Relaxed structures from a DFT study of a regular O atom near the interface of amorphous Al2O3 on amorphous InGaZnO4

They can include metastable forms and reference structures, such as a clean host or a free molecule. Learned potentials proposed many of the starting structures, and made any amorphous part.

A reaction's end (Al52Ga20HIn20O158Zn20, charge +1), relaxed in HSE06:
271
Lattice="11 0 0 0 11 0 0 0 25.6374" pbc="T T T"
O 7.571 9.466 0.227
O 0.254 9.913 0.24
Ga 8.296 3.755 0.301
In 2.583 3.958 0.487
O 5.678 7.196 0.616
Zn 6.923 0.232 0.681
Zn 3.539 0.554 0.677
Ga 5.683 5.316 1.052
O 8.974 5.335 1.059
In 10.948 6.139 1.139
In 3.567 7.523 1.07
O 1.387 7.716 1.12
In 9.4 9.079 1.05
O 5.85 3.238 1.17
O 3.833 5.398 1.297
O 3.062 2.22 1.641
O 9.08 2.692 1.613
Zn 10.991 2.899 1.623
O 3.323 9.835 1.609
O 0.386 0.967 1.73
Zn 1.448 9.648 1.829
O 0.91 4.497 2.181
O 5.813 0.307 2.346
O 9.646 7.54 2.52
O 8.778 10.585 2.468
Ga 5.792 2.129 2.566
O 6.375 5.593 2.839
Zn 8.434 5.809 2.904
Ga 10.346 0.303 3.07
O 4.275 7.719 3.069
Ga 2.834 2.039 3.438
Zn 8.842 2.877 3.512
O 0.385 9.736 3.489
In 4.241 9.898 3.49
O 1.058 6.733 3.73
O 7.14 2.1 3.83
O 4.588 2.697 3.878
Zn 4.967 4.708 3.939
Ga 1.336 4.89 3.968
Ga 10.731 7.984 3.955
In 7.352 10.934 4.123
O 2.9 0.386 4.186
O 9.304 4.574 4.242
O 1.612 3.024 4.339
Zn 2.882 7.128 4.283
In 6.012 7.358 4.251
O 6.002 9.412 4.423
O 10.094 1.464 4.474
O 3.194 5.188 4.576
O 7.874 6.935 5.01
Zn 1.575 10.193 5.03
O 2.944 8.854 5.129
Ga 5.721 2.452 5.479
O 6.149 4.27 5.504
O 8.719 10.084 5.483
Zn 0.136 2.954 5.651
O 10.608 8.143 5.75
O 6.567 0.917 5.943
O 0.848 4.925 5.906
In 8.254 5.04 5.929
O 5.008 6.875 6.061
In 2.783 4.088 6.399
In 9.757 0.542 6.457
O 4.162 2.396 6.592
In 8.622 8.257 6.561
Zn 0.263 6.568 6.713
O 0.797 10.753 6.732
In 3.861 8.324 6.924
Zn 2.771 0.972 7.046
O 9.763 2.596 7.035
O 1.516 2.54 7.156
Zn 5.634 5.408 7.256
O 4.151 10.43 7.277
O 9.368 6.339 7.356
O 1.723 7.715 7.621
O 7.443 4.402 7.735
In 6.357 10.86 7.672
O 7.054 8.873 7.83
Ga 0.813 9.323 7.916
O 4.002 4.551 8.049
O 8.436 0.438 8.127
In 8.088 2.555 8.487
Ga 4.42 2.725 8.543
O 6.082 1.891 8.667
O 10.133 9.083 8.668
In 0.23 3.028 8.752
Zn 8.505 5.527 8.969
O 4.178 8.368 9.022
O 3.308 1.199 9.094
O 5.932 6.175 9.092
Ga 3.868 10.27 9.159
O 1.968 9.797 9.363
O 10.907 1.163 9.627
O 9.43 3.809 9.61
Zn 2.255 7.626 9.591
In 6.274 8.161 9.639
O 5.643 10.426 9.834
In 9.345 10.901 9.948
O 1.662 3.887 9.96
Zn 1.626 0.554 10.097
Ga 4.677 5.319 10.123
Ga 9.989 7.905 10.147
O 8.332 7.06 10.203
O 4.513 3.445 10.346
O 0.493 6.931 10.401
Zn 6.115 1.282 10.593
O 8.075 1.479 10.589
O 3.231 6.424 10.752
Ga 2.857 2.995 11.133
O 9.76 9.38 11.31
In 9.25 2.831 11.63
In 1.183 5.295 11.554
O 2.176 1.385 11.709
O 5.558 5.904 11.757
Zn 7.572 6.229 11.902
O 5.881 8.504 11.931
Ga 4.266 7.469 11.997
O 3.363 9.219 12.011
O 0.017 3.603 12.222
O 5.22 1.283 12.297
O 8.188 4.483 12.375
Zn 4.995 10.349 12.425
O 2.796 4.208 12.484
O 10.1 1.135 12.849
Ga 0.935 1.333 13.061
Zn 4.372 4.989 13.126
Ga 9.746 8.935 13.099
O 8.285 7.742 13.174
Ga 2.131 9.249 13.332
O 0.537 8.263 13.421
O 0.488 5.605 13.59
O 3.748 6.857 13.634
Ga 5.85 2.18 13.749
Ga 6.673 8.406 13.741
O 7.675 2.248 13.862
Al 0.086 3.957 13.993
Al 7.917 4.047 14.04
O 1.508 10.829 13.994
O 5.8 4.085 14.12
O 6.222 10.153 14.068
O 1.086 2.567 14.361
Al 0.608 6.943 14.635
O 9.494 9.936 14.592
In 9.274 1.094 14.809
O 9.524 3.684 14.834
O 7.662 5.541 15.005
O 3.025 9.097 15.007
O 5.805 7.502 15.196
O 5.274 1.457 15.375
Al 3.695 7.445 15.354
Al 5.979 5.429 15.573
O 2.011 6.668 15.616
O 10.218 7.227 15.653
Al 1.989 10.404 15.728
Al 6.171 10.924 15.653
O 3.078 3.434 15.891
O 4.229 5.706 15.933
Al 9.839 8.972 16.049
Al 1.416 2.489 16.119
O 7.803 0.325 16.207
O 0.649 4.245 16.178
Al 2.314 5 16.178
Al 8.649 6.493 16.167
O 2.304 0.994 16.333
O 8.206 8.261 16.383
O 0.472 9.65 16.391
O 10.583 1.838 16.492
Al 4.578 2.728 16.467
Al 9.877 3.54 16.697
O 5.513 9.698 16.738
O 5.84 3.987 16.757
H 4.333 5.717 16.896
Al 6.511 8.147 16.885
O 8.995 5.094 17.221
O 8.146 2.775 17.264
O 6.772 6.308 17.298
O 3.905 7.676 17.34
Al 7.338 4.288 17.633
O 2.732 10.118 17.643
Al 7.902 1.124 17.786
O 2.491 5.241 17.921
Al 4.22 9.305 17.875
O 4.299 1.916 17.977
O 1.563 2.568 18.092
Al 0.965 9.568 18.106
Al 2.64 1.037 18.183
Al 2.706 6.899 18.428
O 10.349 3.489 18.545
O 6.481 0.488 18.64
O 1.347 7.941 18.598
O 10.191 9.085 18.595
Al 10.9 1.766 18.655
Al 1.139 4.28 18.706
O 6.676 8.434 18.678
O 0.9 0.194 18.838
O 9.335 0.785 18.756
O 0.122 5.735 18.953
Al 7.199 6.74 19.123
Al 9.464 5.025 19.238
O 7.481 4.709 19.341
O 8.934 6.815 19.315
Al 10.674 7.427 19.312
Al 5.126 1.464 19.504
O 4.546 9.325 19.648
Al 9.48 10.29 19.674
Al 6.377 9.919 19.796
O 3.352 0.827 19.904
O 3.462 6.725 20.001
O 5.942 6.346 20.323
O 1.888 4.226 20.384
O 0.465 1.9 20.457
O 5.991 2.772 20.466
O 7.989 10.123 20.497
Al 0.973 0.188 20.738
Al 6.158 4.593 20.797
Al 4.862 7.731 20.767
O 5.589 0.317 20.894
O 2.039 9.735 20.854
O 9.762 4.701 20.968
O 0.084 7.468 21.037
Al 3.743 10.408 20.983
Al 2.952 5.454 21.107
O 10.431 10.385 21.103
O 6.219 8.741 21.446
Al 1.298 2.979 21.504
O 4.383 4.546 21.654
Al 6.607 1.638 21.827
Al 0.052 5.77 21.832
Al 1.643 8.167 21.792
O 3.623 8.294 22.003
Al 7.591 9.6 22.138
O 1.825 6.29 22.172
O 8.26 2.337 22.258
O 7.18 4.847 22.308
Al 8.861 4.19 22.409
O 0.999 0.463 22.544
O 2.69 2.441 22.52
O 0.446 3.978 22.646
O 3.864 10.931 22.77
Al 4.15 3.337 22.924
Al 10.599 10.242 22.887
O 7.002 0.092 23.007
O 9.058 9.07 22.994
O 5.604 2.353 23.135
O 9.785 5.927 23.11
Al 2.465 0.842 23.32
O 0.759 8.861 23.286
O 5.031 6.478 23.547
Al 4.149 7.944 23.633
Al 6.568 5.769 23.701
Al 5.357 10.858 23.737
Al 9.28 7.457 23.766
Al 8.698 1.72 23.875
O 9.99 0.53 24.186
O 9.31 3.537 24.203
O 7.577 7.168 24.183
O 5.372 9.148 24.236
Al 0.095 3.931 24.334
O 4.07 3.475 24.684
O 2.833 8.066 24.767
O 2.133 0.527 24.975
Al 5.717 2.643 25.028
Al 1.041 8.403 25.017
O 6.683 4.621 25.09
O 5.197 0.813 25.238
O 7.502 1.96 25.183
O 1.004 5.13 25.218
O 10.266 7.665 25.229
Al 6.556 8.227 25.182
O 0.571 2.57 25.337
Al 0.427 0.745 25.502
